Relaxed structures from a DFT study of these cases:
- a 2-atom Ta cluster on α-cristobalite SiO2(101) with 4.9 F per nm²
- a single Ta adatom on α-cristobalite SiO2(101) with 4.9 F per nm²
- a 3-atom Ta cluster on α-cristobalite SiO2(101) with 4.9 F per nm²
- a 4-atom Ta cluster on α-cristobalite SiO2(101) with 4.9 F per nm²
- a 5-atom Ta cluster on α-cristobalite SiO2(101) with 4.9 F per nm²
- a 6-atom Ta cluster on α-cristobalite SiO2(101) with 4.9 F per nm²

They can include metastable forms and reference structures, such as a clean host or a free molecule. Learned potentials proposed many of the starting structures, and made any amorphous part.

A slab (F8H8O56Si32Ta3, net moment 1 μB), relaxed in r2SCAN+rVV10 with the first 40 atoms held:
107
Lattice="12.8567 0 0 -2.0524 12.6918 0 0 0 26.7" pbc="T T F"
H 7.08 2.814 2
H 3.353 5.987 2
H -0.375 9.16 2
H 8.755 12.333 2
H 1.73 0.184 2.474
H 10.859 3.357 2.474
H 7.132 6.53 2.474
H 3.405 9.703 2.474
O 5.86 1.102 3.332
O 2.133 4.275 3.332
O 11.262 7.448 3.332
O 7.535 10.621 3.332
Si 6.589 2.542 3.355
Si 2.862 5.715 3.355
Si -0.866 8.888 3.355
Si 8.264 12.061 3.355
Si 2.254 0.294 3.843
O 9.267 0.518 3.774
Si 11.383 3.467 3.843
O 5.539 3.691 3.774
Si 7.656 6.64 3.843
O 1.812 6.864 3.774
Si 3.929 9.813 3.843
O 10.941 10.037 3.774
O 0 2.816 3.898
O 9.129 5.989 3.898
O 5.402 9.162 3.898
O 1.675 12.335 3.898
Si 5.232 0.017 4.345
O 2.383 1.84 4.29
Si 1.505 3.19 4.345
O 11.512 5.013 4.29
Si 10.634 6.363 4.345
O 7.785 8.186 4.29
Si 6.907 9.536 4.345
O 4.058 11.359 4.29
O 7.806 2.578 4.414
O 4.078 5.75 4.414
O 0.351 8.923 4.414
O 9.48 12.096 4.414
Si 9.104 1.72 4.846
Si 5.373 4.892 4.843
Si 1.647 8.063 4.843
Si 10.78 11.24 4.844
O 10.408 2.672 4.866
O 6.678 5.846 4.865
O 2.953 9.018 4.865
O -0.773 12.193 4.865
O 5.272 0.653 5.83
O 1.565 3.818 5.827
O 10.66 6.986 5.831
O 6.948 10.157 5.84
O 8.906 1.121 6.331
O 5.146 4.306 6.328
O 1.431 7.472 6.326
O 10.588 10.666 6.34
Si 4.732 0.383 7.323
Si 1.021 3.629 7.333
O 5.669 8.447 7.341
Si 6.405 9.883 7.332
O 1.935 11.644 7.326
O 0.249 2.201 7.383
O 9.407 5.325 7.42
Si 10.179 6.743 7.353
O 3.687 1.533 7.746
O 0.057 4.843 7.699
O 9.128 7.92 7.735
O 5.349 11.03 7.743
Si 9.515 1.284 7.82
O 7.281 3.81 7.777
Si 5.806 4.446 7.795
Si 2.059 7.634 7.799
Si -1.65 10.851 7.822
O 11.003 0.659 7.882
O 3.532 6.967 7.85
O -0.186 10.182 7.904
O 5.932 5.996 8.241
O 2.228 9.193 8.204
O -1.505 12.41 8.223
Si 12.502 1.048 8.316
O 9.618 2.825 8.262
Si 8.755 4.178 8.332
Si 5.034 7.324 8.297
Si 1.333 10.522 8.306
O 5.954 0.416 8.377
O 2.261 3.626 8.375
O 11.414 6.843 8.369
O 7.613 9.928 8.405
O 8.562 0.472 8.836
Si 3.537 2.75 8.794
O 4.865 3.656 8.839
Si 8.95 9.115 8.791
Si 5.194 12.245 8.794
O 1.108 6.898 8.872
O 10.218 10.102 8.852
Si -0.314 5.809 8.988
F 11.221 4.583 9.553
F 12.51 1.56 9.813
F 8.579 4.669 9.818
F 5.022 7.865 9.779
F 1.392 11.059 9.785
F 3.309 2.175 10.237
F 8.792 8.525 10.246
F 4.973 11.667 10.235
Ta 1.115 6.542 11.048
Ta -0.552 4.833 11.374
Ta -1.098 7.197 11.878

A slab (F8H8O56Si32Ta3, net moment 1 μB), relaxed in r2SCAN+rVV10 with the first 40 atoms held:
107
Lattice="12.8567 0 0 -2.0524 12.6918 0 0 0 26.7" pbc="T T F"
H 7.08 2.814 2
H 3.353 5.987 2
H -0.375 9.16 2
H 8.755 12.333 2
H 1.73 0.184 2.474
H 10.859 3.357 2.474
H 7.132 6.53 2.474
H 3.405 9.703 2.474
O 5.86 1.102 3.332
O 2.133 4.275 3.332
O 11.262 7.448 3.332
O 7.535 10.621 3.332
Si 6.589 2.542 3.355
Si 2.862 5.715 3.355
Si -0.866 8.888 3.355
Si 8.264 12.061 3.355
Si 2.254 0.294 3.843
O 9.267 0.518 3.774
Si 11.383 3.467 3.843
O 5.539 3.691 3.774
Si 7.656 6.64 3.843
O 1.812 6.864 3.774
Si 3.929 9.813 3.843
O 10.941 10.037 3.774
O 0 2.816 3.898
O 9.129 5.989 3.898
O 5.402 9.162 3.898
O 1.675 12.335 3.898
Si 5.232 0.017 4.345
O 2.383 1.84 4.29
Si 1.505 3.19 4.345
O 11.512 5.013 4.29
Si 10.634 6.363 4.345
O 7.785 8.186 4.29
Si 6.907 9.536 4.345
O 4.058 11.359 4.29
O 7.806 2.578 4.414
O 4.078 5.75 4.414
O 0.351 8.923 4.414
O 9.48 12.096 4.414
Si 9.104 1.72 4.844
Si 5.376 4.895 4.844
Si 10.781 11.232 4.847
O 10.407 2.675 4.868
O 6.681 5.849 4.866
Si 1.645 8.06 4.859
O 2.958 9.004 4.853
O -0.784 12.202 4.859
O 5.247 0.635 5.839
O 1.535 3.825 5.834
O 10.642 6.995 5.833
O 6.974 10.216 5.81
O 8.893 1.147 6.34
O 5.186 4.338 6.348
O 1.453 7.447 6.34
O 10.603 10.58 6.307
O 5.596 8.568 7.249
Si 4.636 0.503 7.331
Si 0.945 3.639 7.319
O 9.261 5.379 7.349
Si 10.035 6.797 7.308
Si 6.378 9.985 7.28
O 0.131 2.251 7.373
O 1.671 11.904 7.477
O 3.753 1.821 7.641
O -0.058 4.866 7.659
O 9.03 7.998 7.681
O 5.323 11.153 7.651
Si 9.482 1.346 7.832
Si 5.76 4.558 7.842
Si 2.083 7.813 7.807
O 2.299 9.416 7.819
Si -1.624 10.824 7.786
O 3.52 7.017 7.866
O -0.173 10.167 7.936
O 10.938 0.683 7.951
O 7.199 3.849 7.994
O -1.559 12.422 8.022
O 9.616 2.91 8.215
O 5.967 6.131 8.184
Si 5.029 7.425 8.219
Si 12.474 1.03 8.291
Si 8.72 4.236 8.344
O 5.881 0.509 8.385
O 2.121 3.699 8.423
O 11.231 6.827 8.397
O 7.544 10.012 8.391
Si 1.257 10.741 8.585
Si -0.273 6.041 8.725
Si 5.131 12.343 8.726
Si 3.478 2.909 8.787
O 0.989 7.072 8.821
Si 8.888 9.193 8.765
O 10.174 10.145 8.816
O 8.477 0.591 8.85
O 4.715 3.936 8.895
F 5.108 8.071 9.693
F 12.594 1.474 9.797
F 8.822 4.775 9.817
F 0.349 11.822 9.769
Ta 3.126 9.667 9.879
F 4.95 11.612 10.137
F 3.306 2.232 10.192
F -0.366 5.466 10.192
F 8.682 8.572 10.192
Ta 1.519 8.055 10.887
Ta 1.268 10.481 11.231

A slab (F8H8O56Si32Ta3, net moment 1 μB), relaxed in r2SCAN+rVV10 with the first 40 atoms held:
107
Lattice="12.8567 0 0 -2.0524 12.6918 0 0 0 26.7" pbc="T T F"
H 7.08 2.814 2
H 3.353 5.987 2
H -0.375 9.16 2
H 8.755 12.333 2
H 1.73 0.184 2.474
H 10.859 3.357 2.474
H 7.132 6.53 2.474
H 3.405 9.703 2.474
O 5.86 1.102 3.332
O 2.133 4.275 3.332
O 11.262 7.448 3.332
O 7.535 10.621 3.332
Si 6.589 2.542 3.355
Si 2.862 5.715 3.355
Si -0.866 8.888 3.355
Si 8.264 12.061 3.355
Si 2.254 0.294 3.843
O 9.267 0.518 3.774
Si 11.383 3.467 3.843
O 5.539 3.691 3.774
Si 7.656 6.64 3.843
O 1.812 6.864 3.774
Si 3.929 9.813 3.843
O 10.941 10.037 3.774
O 0 2.816 3.898
O 9.129 5.989 3.898
O 5.402 9.162 3.898
O 1.675 12.335 3.898
Si 5.232 0.017 4.345
O 2.383 1.84 4.29
Si 1.505 3.19 4.345
O 11.512 5.013 4.29
Si 10.634 6.363 4.345
O 7.785 8.186 4.29
Si 6.907 9.536 4.345
O 4.058 11.359 4.29
O 7.806 2.578 4.414
O 4.078 5.75 4.414
O 0.351 8.923 4.414
O 9.48 12.096 4.414
Si 5.378 4.892 4.843
Si 1.651 8.066 4.845
Si 10.777 11.238 4.844
Si 9.099 1.713 4.852
O 10.406 2.672 4.865
O 6.682 5.847 4.868
O 2.953 9.02 4.869
O -0.774 12.192 4.867
O 5.326 0.676 5.809
O 1.561 3.799 5.849
O 10.667 6.977 5.841
O 6.856 10.196 5.82
O 8.885 1.108 6.327
O 5.176 4.306 6.334
O 1.455 7.483 6.339
O 10.581 10.639 6.329
O 2.046 11.576 7.244
Si 4.821 0.338 7.293
O 0.268 2.05 7.289
Si 1.011 3.48 7.332
Si 10.159 6.67 7.342
O 9.453 5.218 7.353
O 5.753 8.435 7.384
Si 6.405 9.926 7.355
O 3.687 1.442 7.687
O 10.998 0.568 7.813
Si 9.502 1.198 7.82
Si 5.815 4.429 7.813
O -0.017 4.634 7.782
O 3.582 6.975 7.842
Si 2.1 7.607 7.817
O 9.1 7.789 7.8
O -0.131 10.158 7.805
Si -1.627 10.769 7.804
O 7.286 3.778 7.852
O 5.348 10.998 7.91
O 9.671 2.758 8.249
O 7.754 9.973 8.24
Si 1.374 10.509 8.235
Si 12.483 0.947 8.275
Si 8.798 4.099 8.307
O 5.94 5.966 8.287
Si 5.08 7.328 8.325
O 2.222 9.15 8.288
O -1.513 12.314 8.264
O 5.986 0.439 8.387
O 2.215 3.466 8.423
O 11.405 6.73 8.369
Si 3.558 2.648 8.738
O 4.834 3.614 8.81
Si -0.166 5.871 8.807
O 1.155 6.789 8.833
Si 8.957 9.07 8.774
O 10.322 9.926 8.829
O 8.592 0.427 8.865
Si 5.27 12.106 9.165
F 12.49 1.541 9.735
F 1.36 11.171 9.685
F 8.796 4.641 9.789
F 5.047 7.861 9.809
F 3.462 1.965 10.186
F 8.657 8.567 10.232
F -0.385 5.323 10.261
F 6.342 11.01 10.275
Ta 5.428 0.212 10.607
Ta 4.971 11.465 11.789
Ta 7.279 1.203 11.881

A slab (F8H8O56Si32Ta3, net moment 1 μB), relaxed in r2SCAN+rVV10 with the first 40 atoms held:
107
Lattice="12.8567 0 0 -2.0524 12.6918 0 0 0 26.7" pbc="T T F"
H 7.08 2.814 2
H 3.353 5.987 2
H -0.375 9.16 2
H 8.755 12.333 2
H 1.73 0.184 2.474
H 10.859 3.357 2.474
H 7.132 6.53 2.474
H 3.405 9.703 2.474
O 5.86 1.102 3.332
O 2.133 4.275 3.332
O 11.262 7.448 3.332
O 7.535 10.621 3.332
Si 6.589 2.542 3.355
Si 2.862 5.715 3.355
Si -0.866 8.888 3.355
Si 8.264 12.061 3.355
Si 2.254 0.294 3.843
O 9.267 0.518 3.774
Si 11.383 3.467 3.843
O 5.539 3.691 3.774
Si 7.656 6.64 3.843
O 1.812 6.864 3.774
Si 3.929 9.813 3.843
O 10.941 10.037 3.774
O 0 2.816 3.898
O 9.129 5.989 3.898
O 5.402 9.162 3.898
O 1.675 12.335 3.898
Si 5.232 0.017 4.345
O 2.383 1.84 4.29
Si 1.505 3.19 4.345
O 11.512 5.013 4.29
Si 10.634 6.363 4.345
O 7.785 8.186 4.29
Si 6.907 9.536 4.345
O 4.058 11.359 4.29
O 7.806 2.578 4.414
O 4.078 5.75 4.414
O 0.351 8.923 4.414
O 9.48 12.096 4.414
Si 1.65 8.065 4.833
Si 10.776 11.256 4.838
Si 9.119 1.716 4.864
O 10.398 2.697 4.857
Si 5.369 4.883 4.866
O 6.675 5.843 4.865
O 2.95 9.025 4.873
O -0.754 12.171 4.864
O 1.583 3.929 5.759
O 6.92 10.133 5.847
O 5.2 0.597 5.854
O 10.649 6.938 5.866
O 1.427 7.462 6.312
O 9.072 1.112 6.364
O 5.148 4.295 6.356
O 10.487 10.798 6.36
O 0.32 2.012 7.003
Si 0.904 3.507 7.146
O 9.148 5.327 7.324
Si 10.028 6.679 7.336
Si 4.749 0.438 7.395
O 5.655 8.461 7.426
Si 6.396 9.902 7.356
O -0.221 4.638 7.487
O -0.217 10.17 7.622
O 1.991 11.666 7.605
O 9.118 7.939 7.749
O 3.667 1.574 7.776
Si 2.013 7.554 7.806
Si -1.666 10.892 7.799
O 5.365 11.073 7.757
Si 9.673 1.318 7.875
Si 5.647 4.402 7.9
O 3.5 6.964 7.897
O 7.119 3.732 8.016
O 11.181 0.802 8.112
O 9.611 2.9 8.233
O 6.061 0.543 8.319
O 2.067 3.728 8.263
Si 8.636 4.168 8.335
O 5.852 5.965 8.298
O 2.099 9.099 8.292
Si 1.228 10.433 8.267
Si 5.004 7.324 8.362
O 7.642 9.976 8.384
O -1.357 12.401 8.387
Si -0.129 1.316 8.489
O 11.214 6.58 8.455
Si -0.284 5.755 8.633
O 0.998 6.717 8.747
O 8.666 0.49 8.833
Si 8.955 9.149 8.805
O 10.267 10.088 8.842
Si 5.258 12.327 8.781
Si 3.254 2.726 8.926
O 4.599 3.689 8.901
F 8.732 4.753 9.796
F 4.978 7.862 9.84
F 0.861 10.809 9.791
Ta 2.123 0.411 9.941
F -0.281 4.942 10.03
Ta 0.957 2.709 10.235
F 8.766 8.564 10.246
F 4.981 11.767 10.219
F 3.945 0.379 10.541
F 11.605 0.127 11.461
Ta 0.464 0.795 11.847

A slab (F8H8O56Si32Ta3, net moment 1 μB), relaxed in PBEsol with the first 40 atoms held:
107
Lattice="12.8567 0 0 -2.0524 12.6918 0 0 0 26.7" pbc="T T F"
H 7.08 2.814 2
H 3.353 5.987 2
H -0.375 9.16 2
H 8.755 12.333 2
H 1.73 0.184 2.474
H 10.859 3.357 2.474
H 7.132 6.53 2.474
H 3.405 9.703 2.474
O 5.86 1.102 3.332
O 2.133 4.275 3.332
O 11.262 7.448 3.332
O 7.535 10.621 3.332
Si 6.589 2.542 3.355
Si 2.862 5.715 3.355
Si -0.866 8.888 3.355
Si 8.264 12.061 3.355
Si 2.254 0.294 3.843
O 9.267 0.518 3.774
Si 11.383 3.467 3.843
O 5.539 3.691 3.774
Si 7.656 6.64 3.843
O 1.812 6.864 3.774
Si 3.929 9.813 3.843
O 10.941 10.037 3.774
O 0 2.816 3.898
O 9.129 5.989 3.898
O 5.402 9.162 3.898
O 1.675 12.335 3.898
Si 5.232 0.017 4.345
O 2.383 1.84 4.29
Si 1.505 3.19 4.345
O 11.512 5.013 4.29
Si 10.634 6.363 4.345
O 7.785 8.186 4.29
Si 6.907 9.536 4.345
O 4.058 11.359 4.29
O 7.806 2.578 4.414
O 4.078 5.75 4.414
O 0.351 8.923 4.414
O 9.48 12.096 4.414
Si 9.106 1.719 4.856
O 10.414 2.676 4.886
Si 5.378 4.895 4.855
O 6.688 5.85 4.884
Si 1.647 8.055 4.888
O 2.965 9.005 4.864
Si 10.783 11.231 4.858
O -0.777 12.203 4.878
O 1.536 3.812 5.848
O 10.634 6.982 5.849
O 6.989 10.222 5.817
O 5.241 0.621 5.855
O 10.589 10.594 6.332
O 8.887 1.15 6.362
O 5.188 4.335 6.368
O 1.467 7.471 6.389
Si 0.943 3.628 7.338
Si 10.022 6.781 7.329
O 5.619 8.563 7.259
Si 6.397 9.986 7.293
Si 4.635 0.515 7.357
O 0.141 2.229 7.415
O 9.238 5.363 7.382
O 1.635 11.942 7.548
O 3.775 1.86 7.652
O -0.086 4.848 7.659
O 9.011 7.989 7.702
O 2.322 9.489 7.742
O 5.322 11.148 7.662
O 3.546 6.987 7.833
Si -1.623 10.816 7.816
Si 9.483 1.339 7.861
Si 5.765 4.558 7.866
Si 2.12 7.854 7.88
O -0.171 10.141 7.937
O 10.939 0.659 7.974
O 7.19 3.809 8.037
O -1.542 12.412 8.101
O 6.012 6.133 8.206
Si 5.044 7.416 8.228
Si 12.47 1.02 8.348
O 9.63 2.901 8.269
O 5.884 0.516 8.418
Si 8.71 4.221 8.395
O 11.212 6.818 8.434
O 7.555 10.031 8.421
O 2.114 3.719 8.456
Si 1.263 10.704 8.591
Si -0.29 6.014 8.745
Si 3.481 2.93 8.818
O 0.976 7.048 8.84
Si 8.889 9.182 8.798
Si 5.131 12.332 8.752
O 8.483 0.579 8.893
O 4.709 3.975 8.944
O 10.189 10.123 8.861
F 5.147 8.052 9.727
Ta 3.228 9.577 9.774
F 0.361 11.727 9.845
F 12.557 1.471 9.862
F 8.807 4.761 9.878
F 3.306 2.243 10.227
F -0.379 5.423 10.215
F 8.669 8.566 10.235
F 4.936 11.588 10.166
Ta 1.636 7.984 10.781
Ta 1.396 10.378 11.183

A slab (F8H8O56Si32Ta3, net moment 1 μB), relaxed in rev-vdW-DF2 with the first 40 atoms held:
107
Lattice="12.8567 0 0 -2.0524 12.6918 0 0 0 26.7" pbc="T T F"
H 7.08 2.814 2
H 3.353 5.987 2
H -0.375 9.16 2
H 8.755 12.333 2
H 1.73 0.184 2.474
H 10.859 3.357 2.474
H 7.132 6.53 2.474
H 3.405 9.703 2.474
O 5.86 1.102 3.332
O 2.133 4.275 3.332
O 11.262 7.448 3.332
O 7.535 10.621 3.332
Si 6.589 2.542 3.355
Si 2.862 5.715 3.355
Si -0.866 8.888 3.355
Si 8.264 12.061 3.355
Si 2.254 0.294 3.843
O 9.267 0.518 3.774
Si 11.383 3.467 3.843
O 5.539 3.691 3.774
Si 7.656 6.64 3.843
O 1.812 6.864 3.774
Si 3.929 9.813 3.843
O 10.941 10.037 3.774
O 0 2.816 3.898
O 9.129 5.989 3.898
O 5.402 9.162 3.898
O 1.675 12.335 3.898
Si 5.232 0.017 4.345
O 2.383 1.84 4.29
Si 1.505 3.19 4.345
O 11.512 5.013 4.29
Si 10.634 6.363 4.345
O 7.785 8.186 4.29
Si 6.907 9.536 4.345
O 4.058 11.359 4.29
O 7.806 2.578 4.414
O 4.078 5.75 4.414
O 0.351 8.923 4.414
O 9.48 12.096 4.414
Si 9.105 1.717 4.861
O 10.415 2.676 4.893
Si 5.378 4.891 4.863
O 6.689 5.85 4.893
Si 1.647 8.059 4.871
O 2.966 9.008 4.883
Si 10.783 11.227 4.867
O -0.776 12.203 4.885
O 1.543 3.839 5.842
O 10.65 7.009 5.841
O 6.957 10.209 5.829
O 5.241 0.629 5.856
O 10.611 10.559 6.333
O 8.882 1.138 6.364
O 5.177 4.318 6.371
O 1.446 7.426 6.357
Si 0.951 3.652 7.337
Si 10.037 6.812 7.324
O 5.572 8.566 7.308
Si 6.363 9.992 7.315
Si 4.637 0.488 7.363
O 0.137 2.254 7.391
O 9.263 5.383 7.363
O 1.714 11.853 7.539
O 3.711 1.795 7.668
O -0.063 4.886 7.673
O 9.014 8.014 7.695
O 5.31 11.174 7.692
Si 2.082 7.766 7.829
Si -1.603 10.81 7.821
Si 9.505 1.343 7.855
Si 5.775 4.528 7.869
O 3.517 6.958 7.935
O 2.338 9.36 7.942
O 10.958 0.647 7.953
O 7.222 3.806 8.005
O -0.153 10.13 7.989
O -1.513 12.421 8.038
O 9.676 2.915 8.233
O 5.996 6.109 8.216
Si 12.493 1.021 8.316
Si 5.034 7.398 8.281
O 5.889 0.555 8.426
Si 8.742 4.228 8.37
O 11.231 6.86 8.432
O 7.537 10.036 8.433
O 2.128 3.727 8.454
Si 1.263 10.724 8.693
Si 3.47 2.893 8.827
Si -0.281 6.045 8.773
Si 8.884 9.201 8.806
Si 5.138 12.37 8.781
O 8.499 0.614 8.903
O 4.739 3.898 8.941
O 0.995 7.077 8.895
O 10.18 10.155 8.868
F 12.593 1.464 9.838
F 5.123 8.012 9.783
F 0.349 11.826 9.83
F 8.83 4.769 9.859
Ta 3.123 9.634 10.019
F 3.276 2.222 10.247
F -0.407 5.434 10.235
F 8.672 8.561 10.239
F 4.959 11.67 10.219
Ta 1.499 8.067 11.031
Ta 1.241 10.464 11.366

A slab (F8H8O56Si32Ta3, net moment 1 μB), relaxed in PBEsol with the first 40 atoms held:
107
Lattice="12.8567 0 0 -2.0524 12.6918 0 0 0 26.7" pbc="T T F"
H 7.08 2.814 2
H 3.353 5.987 2
H -0.375 9.16 2
H 8.755 12.333 2
H 1.73 0.184 2.474
H 10.859 3.357 2.474
H 7.132 6.53 2.474
H 3.405 9.703 2.474
O 5.86 1.102 3.332
O 2.133 4.275 3.332
O 11.262 7.448 3.332
O 7.535 10.621 3.332
Si 6.589 2.542 3.355
Si 2.862 5.715 3.355
Si -0.866 8.888 3.355
Si 8.264 12.061 3.355
Si 2.254 0.294 3.843
O 9.267 0.518 3.774
Si 11.383 3.467 3.843
O 5.539 3.691 3.774
Si 7.656 6.64 3.843
O 1.812 6.864 3.774
Si 3.929 9.813 3.843
O 10.941 10.037 3.774
O 0 2.816 3.898
O 9.129 5.989 3.898
O 5.402 9.162 3.898
O 1.675 12.335 3.898
Si 5.232 0.017 4.345
O 2.383 1.84 4.29
Si 1.505 3.19 4.345
O 11.512 5.013 4.29
Si 10.634 6.363 4.345
O 7.785 8.186 4.29
Si 6.907 9.536 4.345
O 4.058 11.359 4.29
O 7.806 2.578 4.414
O 4.078 5.75 4.414
O 0.351 8.923 4.414
O 9.48 12.096 4.414
Si 9.103 1.712 4.865
O 10.412 2.673 4.88
Si 5.381 4.892 4.856
O 6.688 5.849 4.884
Si 1.653 8.066 4.858
O 2.959 9.022 4.885
Si 10.779 11.238 4.855
O -0.768 12.194 4.883
O 5.311 0.655 5.832
O 6.864 10.188 5.833
O 1.559 3.802 5.856
O 10.672 6.974 5.851
O 10.573 10.643 6.348
O 8.889 1.114 6.351
O 5.18 4.313 6.359
O 1.456 7.486 6.361
Si 4.848 0.338 7.343
O 0.313 2.039 7.338
Si 1.028 3.486 7.354
O 9.471 5.214 7.387
Si 10.171 6.672 7.362
O 5.754 8.45 7.432
Si 6.417 9.94 7.379
O 2.069 11.577 7.354
O 3.72 1.455 7.75
O 11.028 0.566 7.818
Si 9.527 1.2 7.846
Si 5.835 4.446 7.84
O -0.023 4.628 7.808
Si 2.107 7.603 7.845
O 9.101 7.793 7.814
O -0.119 10.133 7.794
Si -1.614 10.762 7.823
O 7.303 3.775 7.875
O 3.593 6.961 7.863
O 5.361 11.028 7.92
Si 12.507 0.939 8.322
O 9.699 2.76 8.291
O 5.973 5.984 8.324
O 2.236 9.14 8.35
O 7.77 9.992 8.273
Si 1.365 10.494 8.315
O -1.482 12.303 8.309
O 6.057 0.483 8.406
O 2.247 3.516 8.437
Si 8.814 4.099 8.354
O 11.422 6.75 8.394
Si 5.084 7.334 8.37
Si 3.578 2.682 8.782
Si -0.161 5.868 8.841
Si 8.969 9.069 8.804
O 8.648 0.412 8.914
O 4.863 3.643 8.867
O 1.174 6.775 8.875
O 10.344 9.92 8.868
Si 5.29 12.128 9.193
F 12.494 1.516 9.797
F 8.803 4.641 9.843
F 1.258 11.095 9.789
F 5.028 7.847 9.87
F 3.433 2.037 10.258
F -0.391 5.326 10.304
F 8.669 8.561 10.268
F 6.3 10.987 10.32
Ta 5.394 0.339 10.577
Ta 4.686 11.276 11.625
Ta 7.15 0.95 12.107

A slab (F8H8O56Si32Ta3, net moment 1 μB), relaxed in rev-vdW-DF2 with the first 40 atoms held:
107
Lattice="12.8567 0 0 -2.0524 12.6918 0 0 0 26.7" pbc="T T F"
H 7.08 2.814 2
H 3.353 5.987 2
H -0.375 9.16 2
H 8.755 12.333 2
H 1.73 0.184 2.474
H 10.859 3.357 2.474
H 7.132 6.53 2.474
H 3.405 9.703 2.474
O 5.86 1.102 3.332
O 2.133 4.275 3.332
O 11.262 7.448 3.332
O 7.535 10.621 3.332
Si 6.589 2.542 3.355
Si 2.862 5.715 3.355
Si -0.866 8.888 3.355
Si 8.264 12.061 3.355
Si 2.254 0.294 3.843
O 9.267 0.518 3.774
Si 11.383 3.467 3.843
O 5.539 3.691 3.774
Si 7.656 6.64 3.843
O 1.812 6.864 3.774
Si 3.929 9.813 3.843
O 10.941 10.037 3.774
O 0 2.816 3.898
O 9.129 5.989 3.898
O 5.402 9.162 3.898
O 1.675 12.335 3.898
Si 5.232 0.017 4.345
O 2.383 1.84 4.29
Si 1.505 3.19 4.345
O 11.512 5.013 4.29
Si 10.634 6.363 4.345
O 7.785 8.186 4.29
Si 6.907 9.536 4.345
O 4.058 11.359 4.29
O 7.806 2.578 4.414
O 4.078 5.75 4.414
O 0.351 8.923 4.414
O 9.48 12.096 4.414
Si 9.101 1.708 4.872
O 10.414 2.672 4.89
Si 5.379 4.889 4.861
O 6.689 5.848 4.894
Si 1.652 8.062 4.864
O 2.96 9.022 4.895
Si 10.777 11.235 4.861
O -0.766 12.193 4.893
O 5.317 0.668 5.827
O 10.675 6.99 5.848
O 6.853 10.205 5.829
O 1.561 3.812 5.857
O 8.881 1.094 6.355
O 5.174 4.292 6.359
O 1.45 7.464 6.363
O 10.563 10.625 6.351
Si 4.822 0.36 7.333
O 0.289 2.041 7.314
Si 1.004 3.494 7.348
O 2.048 11.588 7.339
O 9.448 5.215 7.351
Si 10.148 6.68 7.353
O 5.73 8.461 7.424
Si 6.397 9.956 7.377
O 3.679 1.479 7.711
O 11.023 0.537 7.829
Si 5.832 4.431 7.842
O -0.055 4.638 7.791
Si 2.106 7.585 7.848
O 9.068 7.798 7.801
O -0.121 10.104 7.792
Si -1.616 10.744 7.825
Si 9.526 1.19 7.85
O 7.299 3.745 7.886
O 3.59 6.93 7.873
O 5.338 11.047 7.923
Si 12.51 0.928 8.309
O 9.719 2.759 8.27
Si 8.818 4.093 8.334
O 5.991 5.98 8.3
O 2.256 9.135 8.324
O 7.756 10.01 8.267
Si 1.368 10.483 8.297
O -1.468 12.295 8.293
O 6.006 0.511 8.422
O 11.386 6.753 8.406
Si 5.088 7.324 8.364
O 2.207 3.52 8.457
Si 3.549 2.685 8.776
Si -0.188 5.87 8.842
Si 8.944 9.073 8.803
O 8.63 0.433 8.935
O 4.84 3.647 8.869
O 1.151 6.778 8.881
O 10.332 9.911 8.874
Si 5.253 12.153 9.198
F 12.51 1.518 9.786
F 8.824 4.651 9.825
F 1.272 11.08 9.781
F 5.043 7.832 9.871
F 3.435 1.999 10.241
F -0.417 5.305 10.302
F 8.633 8.551 10.266
F 6.337 10.954 10.342
Ta 5.42 0.265 10.661
Ta 4.909 11.347 11.793
Ta 7.272 1.083 11.965
